Relaxed structures from a DFT study of the fcc Cu(111) / 3 atomic planes of Ta-terminated rock-salt TaN(111) / fcc Cu(111) junction

They can include metastable forms and reference structures, such as a clean host or a free molecule. Learned potentials proposed many of the starting structures, and made any amorphous part.

The stack (Cu130N9Ta18), relaxed in r2SCAN under constraints:
157
Lattice="9.1866 0 0 -4.5933 7.9558 0 0 0 37" pbc="T T F"
Cu 5.3 0.204 6.5
Cu 2.827 0.816 6.5
Cu 0.353 1.428 6.5
Cu 7.067 2.04 6.5
Cu 4.593 2.652 6.5
Cu 2.12 3.264 6.5
Cu -0.353 3.876 6.5
Cu 6.36 4.488 6.5
Cu 3.887 5.1 6.5
Cu 1.413 5.712 6.5
Cu -1.06 6.324 6.5
Cu -3.533 6.936 6.5
Cu 3.18 7.548 6.5
Cu 1.413 0.408 8.553
Cu 8.127 1.02 8.553
Cu 5.653 1.632 8.553
Cu 3.18 2.244 8.553
Cu 0.707 2.856 8.553
Cu -1.767 3.468 8.553
Cu 4.947 4.08 8.553
Cu 2.473 4.692 8.553
Cu 0 5.304 8.553
Cu -2.473 5.916 8.553
Cu 4.24 6.528 8.553
Cu 1.767 7.14 8.553
Cu -0.707 7.752 8.553
Cu 6.703 0.609 10.644
Cu 4.235 1.211 10.643
Cu 1.771 1.807 10.569
Cu -0.734 2.446 10.568
Cu 5.983 3.055 10.616
Cu 3.55 3.67 10.582
Cu 1.071 4.294 10.569
Cu -1.434 4.906 10.58
Cu 5.294 5.5 10.589
Cu 2.834 6.13 10.616
Cu 0.354 6.729 10.643
Cu -2.118 7.318 10.615
Cu 4.581 7.925 10.578
Cu 0.295 1.4 12.527
Cu 2.153 3.221 12.539
Cu -0.35 3.926 12.533
Cu 5.295 0.199 12.739
Cu 2.778 0.713 12.681
Cu 7.001 2.12 12.687
Cu 4.528 2.633 12.735
Cu 6.349 4.52 12.659
Cu 3.911 5.075 12.664
Cu 1.512 5.72 12.681
Cu -1.027 6.274 12.733
Cu -3.573 6.908 12.658
Cu 3.192 7.602 12.739
Cu 0.684 2.837 14.364
Cu 0.936 0.388 14.726
Cu -1.557 3.876 14.729
Cu 2.696 4.285 14.737
Cu 7.902 1.42 14.826
Cu 2.929 1.859 14.803
Cu 5.133 4.036 14.797
Cu 0.439 5.273 14.798
Cu -2.551 6.109 14.795
Cu 4.09 6.364 14.796
Cu -0.65 7.571 14.849
Cu 5.459 1.66 14.852
Cu 1.875 7.27 14.855
Ta 0.744 2.888 16.828
Ta 8.386 0.133 16.974
Ta 2.255 0.182 16.953
Ta 5.289 0.206 17.048
Ta 3.797 2.915 16.977
Ta 6.767 2.877 16.964
Ta -0.886 5.522 16.966
Ta 2.256 5.535 16.97
Ta 5.285 5.51 16.991
N 0.702 1.139 18.124
N -0.799 3.707 18.122
N 3.756 1.146 18.218
N 6.874 1.099 18.164
N 2.232 3.742 18.212
N 0.704 6.336 18.215
N 5.273 3.784 18.307
N 3.764 6.337 18.307
N -2.416 6.401 18.27
Ta -0.818 1.979 19.422
Ta -0.826 7.283 19.406
Ta 2.209 1.943 19.455
Ta 5.343 1.971 19.477
Ta -2.295 4.617 19.454
Ta 0.678 4.574 19.462
Ta -3.924 7.346 19.471
Ta 2.2 7.304 19.468
Ta 3.716 4.595 19.6
Cu 2.582 0.219 21.598
Cu 0.354 1.104 21.62
Cu 7.009 1.42 21.619
Cu -0.631 3.446 21.616
Cu -0.983 5.819 21.598
Cu 0.528 7.89 21.602
Cu 4.031 2.199 21.68
Cu 1.812 3.191 21.664
Cu 6.025 3.661 21.668
Cu 1.518 5.643 21.671
Cu -3.414 6.087 21.655
Cu 3.491 7.087 21.675
Cu 3.786 4.661 22.061
Cu 6.633 0.12 23.71
Cu 4.1 0.758 23.749
Cu 1.682 1.441 23.705
Cu -0.817 1.998 23.715
Cu -1.577 4.441 23.704
Cu 0.239 6.318 23.745
Cu -2.199 6.879 23.742
Cu 5.853 2.518 23.776
Cu 0.889 3.921 23.767
Cu 4.588 7.518 23.772
Cu 3.375 3.21 23.892
Cu 5.236 5.032 23.894
Cu 2.722 5.726 23.892
Cu 8.019 0.574 25.797
Cu 5.548 1.164 25.822
Cu 3.07 1.777 25.848
Cu 0.596 2.412 25.796
Cu 7.311 3.02 25.798
Cu -0.129 4.866 25.819
Cu -2.559 5.481 25.85
Cu 1.638 6.706 25.849
Cu -0.816 7.306 25.825
Cu -3.272 7.933 25.819
Cu 4.845 3.615 25.864
Cu 2.343 4.25 25.864
Cu 4.144 6.097 25.864
Cu 2.721 0.379 27.879
Cu 0.248 0.991 27.879
Cu 6.961 1.603 27.879
Cu 4.488 2.215 27.879
Cu 2.015 2.827 27.879
Cu -0.459 3.439 27.879
Cu 6.255 4.051 27.879
Cu 3.781 4.663 27.879
Cu 1.308 5.275 27.879
Cu -1.165 5.887 27.879
Cu -3.639 6.499 27.879
Cu 3.075 7.111 27.879
Cu 0.601 7.723 27.879
Cu 6.608 0.175 29.932
Cu 4.135 0.787 29.932
Cu 1.661 1.399 29.932
Cu -0.812 2.011 29.932
Cu 5.901 2.623 29.932
Cu 3.428 3.235 29.932
Cu 0.955 3.847 29.932
Cu -1.519 4.459 29.932
Cu 5.195 5.071 29.932
Cu 2.721 5.683 29.932
Cu 0.248 6.295 29.932
Cu -2.225 6.907 29.932
Cu 4.488 7.519 29.932

The stack (Cu130N9Ta18), relaxed in r2SCAN under constraints:
157
Lattice="9.1866 0 0 -4.5933 7.9558 0 0 0 37" pbc="T T F"
Cu 5.3 0.204 6.5
Cu 2.827 0.816 6.5
Cu 0.353 1.428 6.5
Cu 7.067 2.04 6.5
Cu 4.593 2.652 6.5
Cu 2.12 3.264 6.5
Cu -0.353 3.876 6.5
Cu 6.36 4.488 6.5
Cu 3.887 5.1 6.5
Cu 1.413 5.712 6.5
Cu -1.06 6.324 6.5
Cu -3.533 6.936 6.5
Cu 3.18 7.548 6.5
Cu 1.413 0.408 8.553
Cu 8.127 1.02 8.553
Cu 5.653 1.632 8.553
Cu 3.18 2.244 8.553
Cu 0.707 2.856 8.553
Cu -1.767 3.468 8.553
Cu 4.947 4.08 8.553
Cu 2.473 4.692 8.553
Cu 0 5.304 8.553
Cu -2.473 5.916 8.553
Cu 4.24 6.528 8.553
Cu 1.767 7.14 8.553
Cu -0.707 7.752 8.553
Cu 0.008 0.01 10.615
Cu 6.716 0.608 10.643
Cu 4.243 1.196 10.613
Cu 1.754 1.808 10.582
Cu -0.717 2.445 10.643
Cu 6.003 3.045 10.642
Cu 3.537 3.642 10.569
Cu 1.034 4.281 10.569
Cu -1.437 4.892 10.612
Cu 5.318 5.505 10.58
Cu 2.838 6.13 10.571
Cu 0.336 6.74 10.582
Cu -2.124 7.337 10.589
Cu 2.064 3.239 12.536
Cu 3.923 5.056 12.537
Cu 1.421 5.756 12.54
Cu 5.339 0.152 12.732
Cu 2.787 0.79 12.657
Cu 0.362 1.482 12.74
Cu 7.063 2.031 12.746
Cu 4.547 2.543 12.675
Cu -0.423 3.956 12.676
Cu 6.297 4.465 12.733
Cu -1.067 6.356 12.658
Cu -3.505 6.91 12.659
Cu 3.283 7.554 12.682
Cu 2.473 4.678 14.379
Cu 2.719 2.225 14.735
Cu 0.211 5.701 14.731
Cu 4.474 6.119 14.733
Cu 1.267 0.251 14.788
Cu 0.496 3.249 14.791
Cu 4.717 3.69 14.787
Cu -2.285 5.864 14.79
Cu 2.207 7.106 14.794
Cu -0.778 7.939 14.783
Cu 8.237 1.154 14.882
Cu 5.709 1.447 14.859
Cu -1.948 3.492 14.856
Ta 2.475 4.688 16.851
Ta 0.983 1.999 16.962
Ta 4.014 2.032 16.972
Ta -0.635 4.687 16.963
Ta 5.54 4.732 16.974
Ta -2.123 7.341 16.968
Ta 0.875 7.341 16.963
Ta 4.007 7.35 16.959
Ta 7.028 2.056 17.07
N 7.055 0.233 18.178
N 0.931 0.257 18.219
N -0.558 2.908 18.176
N 2.489 2.955 18.216
N 0.97 5.524 18.171
N 3.964 5.54 18.217
N 3.987 0.303 18.26
N 5.476 2.972 18.266
N -2.163 5.598 18.263
Ta -0.609 1.15 19.449
Ta -0.575 6.44 19.389
Ta 2.447 1.135 19.468
Ta 5.571 1.159 19.484
Ta -2.091 3.814 19.464
Ta 0.922 3.768 19.473
Ta -3.717 6.485 19.49
Ta 2.433 6.462 19.456
Ta 3.975 3.807 19.582
Cu 0.57 0.262 21.632
Cu 7.225 0.585 21.636
Cu -0.412 2.619 21.628
Cu -0.769 4.992 21.599
Cu 0.749 7.058 21.599
Cu -1.794 7.336 21.576
Cu 4.244 1.363 21.685
Cu 2.019 2.359 21.673
Cu 6.244 2.829 21.674
Cu 1.727 4.816 21.694
Cu 5.986 5.252 21.689
Cu 3.706 6.245 21.673
Cu 3.99 3.814 22.054
Cu 1.902 0.602 23.708
Cu -0.6 1.164 23.724
Cu -1.363 3.609 23.71
Cu -1.983 6.049 23.746
Cu 2.256 7.235 23.718
Cu 6.07 1.681 23.782
Cu 1.106 3.085 23.78
Cu 0.452 5.483 23.755
Cu 4.803 6.681 23.777
Cu -0.274 7.877 23.752
Cu 3.592 2.372 23.899
Cu 5.445 4.19 23.898
Cu 2.942 4.887 23.898
Cu 5.765 0.327 25.827
Cu 0.814 1.574 25.802
Cu 7.528 2.184 25.804
Cu 0.087 4.029 25.827
Cu -0.6 6.471 25.832
Cu -3.055 7.097 25.824
Cu 3.643 7.694 25.804
Cu 3.287 0.939 25.854
Cu 5.061 2.778 25.871
Cu 2.561 3.413 25.871
Cu -2.345 4.646 25.852
Cu 4.361 5.261 25.87
Cu 1.855 5.868 25.855
Cu 0.466 0.154 27.885
Cu 7.179 0.766 27.885
Cu 4.706 1.378 27.885
Cu 2.232 1.99 27.885
Cu -0.241 2.602 27.885
Cu 6.472 3.214 27.885
Cu 3.999 3.826 27.885
Cu 1.526 4.438 27.885
Cu -0.948 5.05 27.885
Cu 5.766 5.662 27.885
Cu 3.292 6.274 27.885
Cu 0.819 6.886 27.885
Cu -1.654 7.498 27.885
Cu 1.879 0.562 29.938
Cu -0.594 1.174 29.938
Cu 6.119 1.786 29.938
Cu 3.646 2.398 29.938
Cu 1.172 3.01 29.938
Cu -1.301 3.622 29.938
Cu 5.412 4.234 29.938
Cu 2.939 4.846 29.938
Cu 0.466 5.458 29.938
Cu -2.008 6.07 29.938
Cu 4.706 6.682 29.938
Cu 2.232 7.294 29.938
Cu -0.241 7.906 29.938

The stack (Cu130N9Ta18), relaxed in r2SCAN under constraints:
157
Lattice="9.1866 0 0 -4.5933 7.9558 0 0 0 37" pbc="T T F"
Cu 5.3 0.204 6.5
Cu 2.827 0.816 6.5
Cu 0.353 1.428 6.5
Cu 7.067 2.04 6.5
Cu 4.593 2.652 6.5
Cu 2.12 3.264 6.5
Cu -0.353 3.876 6.5
Cu 6.36 4.488 6.5
Cu 3.887 5.1 6.5
Cu 1.413 5.712 6.5
Cu -1.06 6.324 6.5
Cu -3.533 6.936 6.5
Cu 3.18 7.548 6.5
Cu 1.413 0.408 8.553
Cu 8.127 1.02 8.553
Cu 5.653 1.632 8.553
Cu 3.18 2.244 8.553
Cu 0.707 2.856 8.553
Cu -1.767 3.468 8.553
Cu 4.947 4.08 8.553
Cu 2.473 4.692 8.553
Cu 0 5.304 8.553
Cu -2.473 5.916 8.553
Cu 4.24 6.528 8.553
Cu 1.767 7.14 8.553
Cu -0.707 7.752 8.553
Cu 6.691 0.609 10.611
Cu 4.263 1.223 10.575
Cu 1.779 1.846 10.568
Cu -0.724 2.457 10.58
Cu 6.006 3.053 10.586
Cu 3.544 3.681 10.614
Cu 1.065 4.279 10.641
Cu -1.406 4.87 10.612
Cu 5.29 5.478 10.577
Cu 2.819 6.116 10.64
Cu 0.352 6.718 10.639
Cu -2.114 7.313 10.566
Cu 4.567 7.955 10.566
Cu 2.873 0.773 12.525
Cu 0.362 1.475 12.535
Cu -3.589 6.913 12.524
Cu 6.328 4.461 12.65
Cu 5.238 0.181 12.73
Cu 7.064 2.07 12.658
Cu 4.63 2.627 12.653
Cu 2.228 3.267 12.68
Cu -0.316 3.823 12.727
Cu 3.904 5.153 12.731
Cu 1.409 5.703 12.733
Cu -1.104 6.223 12.678
Cu 3.11 7.628 12.673
Cu 1.429 0.393 14.357
Cu 8.35 1.41 14.73
Cu 3.421 1.838 14.72
Cu -2.955 5.89 14.715
Cu 5.853 1.573 14.786
Cu 1.146 2.821 14.794
Cu -1.847 3.644 14.786
Cu 4.799 3.913 14.786
Cu 2.581 4.822 14.84
Cu 0.049 5.109 14.841
Cu 4.027 6.921 14.788
Cu 1.579 7.157 14.844
Cu -0.957 7.35 14.817
Ta 1.333 0.418 16.82
Ta 2.927 3.083 16.948
Ta 7.475 0.403 16.963
Ta 4.497 0.458 16.97
Ta 5.985 3.037 16.984
Ta -0.212 3.052 16.967
Ta -1.664 5.639 16.951
Ta 4.465 5.645 16.956
Ta 1.387 5.699 17.04
N 2.873 1.253 18.113
N -3.19 6.622 18.115
N -0.144 1.277 18.203
N 1.34 3.899 18.21
N -0.181 6.617 18.157
N 2.97 6.61 18.207
N 6.033 1.309 18.306
N -1.705 3.894 18.297
N 4.475 3.881 18.263
Ta 1.425 2.156 19.445
Ta 2.914 4.811 19.401
Ta -1.687 7.473 19.415
Ta 4.405 2.097 19.459
Ta -0.165 4.853 19.472
Ta 5.955 4.874 19.455
Ta 1.381 7.419 19.456
Ta 4.507 7.466 19.456
Ta 7.573 2.14 19.59
Cu 3.057 0.971 21.613
Cu 2.71 3.345 21.596
Cu 4.246 5.413 21.597
Cu 1.692 5.684 21.595
Cu -0.547 6.553 21.618
Cu -3.057 6.895 21.612
Cu 5.483 0.67 21.669
Cu 0.522 1.185 21.651
Cu 5.21 3.162 21.655
Cu 0.272 3.597 21.675
Cu -1.99 4.579 21.675
Cu 3.14 7.663 21.66
Cu 7.429 2.145 22.05
Cu 2.107 1.956 23.694
Cu 3.933 3.833 23.738
Cu 1.49 4.389 23.738
Cu 5.739 5.587 23.701
Cu 3.199 6.222 23.737
Cu 0.779 6.9 23.702
Cu -1.712 7.472 23.707
Cu 0.36 0.024 23.754
Cu 4.582 1.44 23.76
Cu -0.906 5.03 23.772
Cu 7.064 0.706 23.886
Cu -0.277 2.532 23.873
Cu 6.412 3.239 23.886
Cu 1.82 0.531 25.784
Cu -0.644 1.123 25.85
Cu 3.565 2.378 25.808
Cu 1.131 2.99 25.832
Cu 5.334 4.219 25.84
Cu 2.88 4.817 25.815
Cu 0.426 5.444 25.812
Cu -2.064 6.044 25.788
Cu 4.652 6.63 25.806
Cu 2.174 7.24 25.84
Cu -0.299 7.881 25.786
Cu 6.042 1.761 25.853
Cu -1.345 3.608 25.852
Cu 5.717 0.339 27.865
Cu 3.244 0.951 27.865
Cu 0.77 1.563 27.865
Cu 7.484 2.175 27.865
Cu 5.01 2.787 27.865
Cu 2.537 3.399 27.865
Cu 0.064 4.011 27.865
Cu -2.41 4.623 27.865
Cu 4.304 5.235 27.865
Cu 1.83 5.847 27.865
Cu -0.643 6.459 27.865
Cu -3.116 7.071 27.865
Cu 3.597 7.683 27.865
Cu 0.417 0.135 29.918
Cu 7.13 0.747 29.918
Cu 4.657 1.359 29.918
Cu 2.184 1.971 29.918
Cu -0.29 2.583 29.918
Cu 6.424 3.195 29.918
Cu 3.95 3.807 29.918
Cu 1.477 4.419 29.918
Cu -0.996 5.031 29.918
Cu 5.717 5.643 29.918
Cu 3.244 6.255 29.918
Cu 0.77 6.867 29.918
Cu -1.703 7.479 29.918

The stack (Cu130N9Ta18), relaxed in r2SCAN under constraints:
157
Lattice="9.1866 0 0 -4.5933 7.9558 0 0 0 37" pbc="T T F"
Cu 5.3 0.204 6.5
Cu 2.827 0.816 6.5
Cu 0.353 1.428 6.5
Cu 7.067 2.04 6.5
Cu 4.593 2.652 6.5
Cu 2.12 3.264 6.5
Cu -0.353 3.876 6.5
Cu 6.36 4.488 6.5
Cu 3.887 5.1 6.5
Cu 1.413 5.712 6.5
Cu -1.06 6.324 6.5
Cu -3.533 6.936 6.5
Cu 3.18 7.548 6.5
Cu 1.413 0.408 8.553
Cu 8.127 1.02 8.553
Cu 5.653 1.632 8.553
Cu 3.18 2.244 8.553
Cu 0.707 2.856 8.553
Cu -1.767 3.468 8.553
Cu 4.947 4.08 8.553
Cu 2.473 4.692 8.553
Cu 0 5.304 8.553
Cu -2.473 5.916 8.553
Cu 4.24 6.528 8.553
Cu 1.767 7.14 8.553
Cu -0.707 7.752 8.553
Cu 6.729 0.613 10.582
Cu 4.248 1.23 10.567
Cu 1.743 1.837 10.582
Cu -0.712 2.439 10.606
Cu 6.017 3.064 10.613
Cu 3.53 3.663 10.634
Cu 1.059 4.25 10.61
Cu -1.421 4.86 10.579
Cu 5.293 5.499 10.634
Cu 2.821 6.108 10.633
Cu 0.355 6.702 10.566
Cu -2.145 7.337 10.566
Cu 4.568 7.954 10.61
Cu 5.334 0.158 12.535
Cu 2.828 0.853 12.538
Cu -1.117 6.283 12.531
Cu 0.342 1.451 12.682
Cu 7.088 2.013 12.685
Cu 4.687 2.65 12.66
Cu 2.143 3.204 12.719
Cu -0.391 3.845 12.685
Cu 6.373 4.525 12.725
Cu 3.876 5.088 12.714
Cu 1.361 5.604 12.655
Cu -3.601 7.009 12.657
Cu 3.118 7.531 12.723
Cu -0.713 7.717 14.362
Cu 1.623 0.777 14.748
Cu 8.303 0.962 14.827
Cu 5.866 1.228 14.754
Cu 3.595 2.2 14.759
Cu 0.633 3.023 14.828
Cu 7.269 3.311 14.831
Cu 5.038 4.187 14.809
Cu 2.518 4.504 14.806
Cu -0.47 5.285 14.772
Cu -2.696 6.274 14.759
Cu 4.059 6.54 14.81
Cu 1.538 6.754 14.757
Ta -0.736 7.801 16.825
Ta -0.726 2.435 17.023
Ta 2.316 2.477 16.971
Ta 5.359 2.489 16.963
Ta -2.304 5.04 16.975
Ta 0.875 5.086 16.958
Ta 3.857 5.079 17.007
Ta -3.818 7.706 16.952
Ta 2.371 7.763 16.964
N -2.215 6.861 18.122
N 0.746 6.892 18.118
N 0.853 1.536 18.212
N 3.859 1.561 18.217
N 6.867 1.59 18.212
N -0.701 4.257 18.157
N 2.371 4.185 18.307
N 5.343 4.202 18.306
N 3.844 6.816 18.265
Ta 8.45 0.684 19.379
Ta -0.728 5.992 19.437
Ta 2.358 0.618 19.455
Ta 5.399 0.645 19.46
Ta 0.762 3.32 19.475
Ta 6.956 3.372 19.462
Ta 2.249 5.993 19.454
Ta 5.435 6.023 19.464
Ta 3.862 3.281 19.605
Cu 7.096 0.095 21.572
Cu 1.877 1.894 21.63
Cu -0.569 2.139 21.581
Cu 6.085 2.339 21.63
Cu -0.892 4.517 21.632
Cu 3.604 5.755 21.603
Cu 0.604 6.594 21.635
Cu -1.935 6.852 21.633
Cu -4.154 7.755 21.577
Cu 4.095 0.881 21.695
Cu 1.598 4.357 21.702
Cu 5.864 4.767 21.699
Cu 3.847 3.34 22.07
Cu 1.747 0.125 23.693
Cu 8.444 0.68 23.687
Cu 5.929 1.194 23.746
Cu 0.96 2.603 23.749
Cu -1.507 3.117 23.693
Cu 4.659 6.197 23.74
Cu 2.126 6.755 23.69
Cu 0.313 5.005 23.769
Cu -2.124 5.561 23.767
Cu -0.422 7.394 23.765
Cu 3.445 1.885 23.894
Cu 5.307 3.704 23.895
Cu 2.798 4.409 23.899
Cu 3.136 0.454 25.844
Cu 0.664 1.092 25.783
Cu 7.384 1.694 25.782
Cu -0.055 3.54 25.812
Cu 6.701 4.154 25.846
Cu 1.715 5.39 25.847
Cu -0.744 5.986 25.836
Cu -3.206 6.612 25.81
Cu 3.503 7.211 25.781
Cu 1.032 7.801 25.809
Cu 4.919 2.289 25.857
Cu 2.415 2.928 25.858
Cu 4.221 4.777 25.857
Cu 7.035 0.279 27.87
Cu 4.561 0.891 27.87
Cu 2.088 1.503 27.87
Cu -0.385 2.115 27.87
Cu 6.328 2.727 27.87
Cu 3.855 3.339 27.87
Cu 1.382 3.951 27.87
Cu -1.092 4.563 27.87
Cu 5.621 5.175 27.87
Cu 3.148 5.787 27.87
Cu 0.675 6.399 27.87
Cu -1.798 7.011 27.87
Cu -4.272 7.623 27.87
Cu 1.735 0.075 29.924
Cu 8.448 0.687 29.924
Cu 5.975 1.299 29.924
Cu 3.501 1.911 29.924
Cu 1.028 2.523 29.924
Cu -1.445 3.135 29.924
Cu 5.268 3.747 29.924
Cu 2.795 4.359 29.924
Cu 0.322 4.971 29.924
Cu -2.152 5.583 29.924
Cu 4.561 6.195 29.924
Cu 2.088 6.807 29.924
Cu -0.385 7.419 29.924

The stack (Cu129N9Ta18), relaxed in r2SCAN under constraints:
156
Lattice="9.1866 0 0 -4.5933 7.9558 0 0 0 37" pbc="T T F"
Cu 5.3 0.204 6.5
Cu 2.827 0.816 6.5
Cu 0.353 1.428 6.5
Cu 7.067 2.04 6.5
Cu 4.593 2.652 6.5
Cu 2.12 3.264 6.5
Cu -0.353 3.876 6.5
Cu 6.36 4.488 6.5
Cu 3.887 5.1 6.5
Cu 1.413 5.712 6.5
Cu -1.06 6.324 6.5
Cu -3.533 6.936 6.5
Cu 3.18 7.548 6.5
Cu 1.413 0.408 8.553
Cu 8.127 1.02 8.553
Cu 5.653 1.632 8.553
Cu 3.18 2.244 8.553
Cu 0.707 2.856 8.553
Cu -1.767 3.468 8.553
Cu 4.947 4.08 8.553
Cu 2.473 4.692 8.553
Cu 0 5.304 8.553
Cu -2.473 5.916 8.553
Cu 4.24 6.528 8.553
Cu 1.767 7.14 8.553
Cu -0.707 7.752 8.553
Cu 6.69 0.607 10.613
Cu 4.259 1.22 10.579
Cu 1.779 1.842 10.567
Cu -0.728 2.456 10.577
Cu 6.001 3.052 10.588
Cu 3.539 3.679 10.615
Cu 1.061 4.276 10.642
Cu -1.41 4.866 10.612
Cu 5.289 5.477 10.581
Cu 2.818 6.114 10.64
Cu 0.35 6.716 10.639
Cu -2.116 7.31 10.566
Cu 4.568 7.949 10.567
Cu 2.863 0.765 12.529
Cu 0.354 1.473 12.526
Cu -3.59 6.908 12.535
Cu 5.238 0.178 12.73
Cu 7.057 2.07 12.657
Cu 4.621 2.623 12.656
Cu 2.216 3.258 12.686
Cu -0.315 3.817 12.732
Cu 6.324 4.457 12.66
Cu 3.902 5.143 12.731
Cu 1.411 5.696 12.732
Cu -1.104 6.21 12.671
Cu 3.112 7.623 12.677
Cu 1.4 0.411 14.361
Cu 8.337 1.407 14.722
Cu 3.428 1.823 14.72
Cu -2.937 5.9 14.727
Cu 5.854 1.568 14.793
Cu 1.162 2.812 14.831
Cu -1.836 3.651 14.791
Cu 4.821 3.908 14.794
Cu 2.597 4.802 14.839
Cu 0.062 5.11 14.845
Cu 4.029 6.896 14.794
Cu 1.583 7.144 14.839
Cu -0.953 7.353 14.783
Ta 1.433 0.286 16.825
Ta 7.517 0.351 16.948
Ta 4.522 0.403 16.957
Ta -0.198 3.037 16.975
Ta 6.026 3.04 16.992
Ta 3.017 3.068 16.958
Ta -1.637 5.636 16.959
Ta 4.532 5.611 16.972
Ta 1.426 5.677 17.036
N -0.06 1.213 18.099
N 2.915 1.239 18.101
N 1.407 3.856 18.141
N 3.026 6.523 18.209
N -0.169 6.568 18.205
N 6.044 1.3 18.256
N 4.578 3.924 18.337
N -1.726 3.961 18.339
N -3.168 6.503 18.264
Ta 1.423 2.115 19.378
Ta 4.451 2.095 19.449
Ta 7.621 2.131 19.445
Ta 1.433 7.426 19.371
Ta -1.674 7.477 19.444
Ta 2.942 4.736 19.452
Ta -0.079 4.79 19.456
Ta 4.486 7.462 19.453
Ta 6.022 4.798 19.807
Cu 7.37 0.098 21.548
Cu 4.822 0.348 21.547
Cu 2.597 1.243 21.571
Cu 0.087 1.552 21.573
Cu 6.243 2.341 21.59
Cu 4.094 3.412 21.623
Cu 1.604 3.579 21.569
Cu -1.007 3.806 21.626
Cu 3.775 5.821 21.613
Cu 1.285 5.96 21.553
Cu -1.142 6.21 21.61
Cu -3.389 7.12 21.628
Cu 8.906 0.22 23.62
Cu 3.943 1.612 23.617
Cu 1.43 2.136 23.647
Cu 0.628 4.576 23.618
Cu 6.345 0.903 23.663
Cu -1.085 2.63 23.689
Cu 5.641 3.409 23.684
Cu 3.115 4.071 23.688
Cu -1.78 5.144 23.687
Cu 5.021 5.807 23.691
Cu 2.491 6.459 23.668
Cu 0.046 7.015 23.666
Cu -2.334 7.665 23.69
Cu 3.578 0.126 25.719
Cu 1.085 0.706 25.701
Cu 7.803 1.282 25.719
Cu 5.33 1.937 25.718
Cu 2.843 2.553 25.7
Cu 0.367 3.152 25.701
Cu -2.099 3.755 25.725
Cu 4.6 4.383 25.726
Cu 2.101 5.003 25.719
Cu -0.344 5.613 25.718
Cu -2.799 6.225 25.725
Cu 3.904 6.816 25.72
Cu 1.432 7.443 25.726
Cu 4.97 0.513 27.76
Cu 2.497 1.125 27.76
Cu 0.023 1.737 27.76
Cu 6.737 2.349 27.76
Cu 4.263 2.961 27.76
Cu 1.79 3.573 27.76
Cu -0.683 4.185 27.76
Cu 6.03 4.797 27.76
Cu 3.557 5.409 27.76
Cu 1.083 6.021 27.76
Cu -1.39 6.633 27.76
Cu -3.863 7.245 27.76
Cu 2.85 7.857 27.76
Cu 8.857 0.309 29.814
Cu 6.383 0.921 29.814
Cu 3.91 1.533 29.814
Cu 1.437 2.145 29.814
Cu -1.037 2.757 29.814
Cu 5.677 3.369 29.814
Cu 3.203 3.981 29.814
Cu 0.73 4.593 29.814
Cu -1.743 5.205 29.814
Cu 4.97 5.817 29.814
Cu 2.497 6.429 29.814
Cu 0.023 7.041 29.814
Cu -2.45 7.653 29.814
